Relaxed crystal structures

Gd2Ni3Si (P63/mmc), relaxed in r2SCAN:
{"group": "P6_3/mmc", "cell": {"a": 5.209, "c": 7.984}, "sites": [["Gd", "4f", "1/3", "2/3", 0.0583], ["Ni", "6h", 0.837, 0.674, 0.25], ["Si", "2a", 0, 0, 0]]}
